Relaxed point defects in Ge2SbTe4 (C2/m)

Each is one defect in a periodic cell, named by the atoms that it adds and removes. Nearby atoms may have rearranged, and its site needn't be the most stable one. Unless it was free, the lattice is the bulk crystal's, which may come from another functional.

One interstitial C atom (CGe20Sb10Te40), relaxed in r2SCAN+rVV10 with the lattice free:
71
Lattice="-6.2374 0 12.8245 11.2018 10.1161 -6.3034 -11.2019 10.116 6.3033" pbc="T T T"
Te 7.508 10.046 -2.883
Ge 4.761 6.121 -1.829
Ge 4.926 9.992 -1.662
Ge 4.926 14.253 -1.662
Te 2.187 6.114 -0.301
Te 2.338 10.109 -0.124
Te 2.338 14.136 -0.124
Sb 0.031 12.122 0.049
Te 5.83 8.042 0.351
Te 5.875 12.122 0.432
Ge 3.128 8.016 1.745
Ge 3.27 12.122 2.009
Te 0.465 4.006 2.98
Te 0.6 8.098 2.974
Te 0.6 16.147 2.974
Te 0.708 12.122 3.172
Te -3.766 8.068 3.332
Te -3.766 16.177 3.332
Te -3.694 4.083 3.42
Te 4.325 10.026 3.537
Te -3.759 12.122 3.453
Ge 1.627 6.043 4.523
Ge -6.441 8.008 4.475
Ge 1.694 10.012 4.674
Ge 1.694 14.233 4.674
Ge -6.25 12.122 4.768
Te -9.014 8.015 6.002
Te -9.062 12.122 6.037
Te -0.919 6.096 6.152
Sb -3.126 8.081 6.2
Te -0.858 10.112 6.201
Te -0.858 14.133 6.201
Sb -3.126 16.164 6.2
Sb -3.114 4.005 6.523
Sb 4.853 10.025 6.509
Te -5.372 6.086 6.654
Te 2.733 7.974 6.728
Sb -3.169 12.122 6.682
Te -5.443 10.171 6.763
Te 2.747 12.122 6.799
Te -5.443 14.073 6.763
Ge -8.074 6.113 8.048
Ge 0.027 8.166 8.174
Ge -8.164 10.511 8.242
Ge -8.164 13.734 8.242
Ge 0.276 12.122 8.432
Te -10.737 10.123 9.283
Te -2.471 8.132 9.415
C -7.782 12.122 9.401
Te -2.471 16.113 9.415
Te -2.492 3.999 9.472
Te -2.336 12.122 9.517
Te -6.971 8.275 9.693
Te -6.971 15.97 9.693
Te -6.877 4.103 9.841
Te -5.784 12.122 10.039
Ge -9.574 8.086 10.826
Ge -9.277 12.122 10.786
Te -12.121 8.033 12.455
Te -12.122 12.122 12.509
Sb -6.255 8.121 12.563
Sb -6.255 16.124 12.563
Sb -6.349 4.104 12.812
Sb -14.316 10.123 12.826
Te -8.491 10.196 12.872
Te -8.491 14.049 12.872
Te -8.469 6.155 13.032
Ge -11.174 5.963 14.478
Ge -11.115 10.195 14.636
Ge -11.115 14.05 14.636
Te -13.694 10.129 15.776
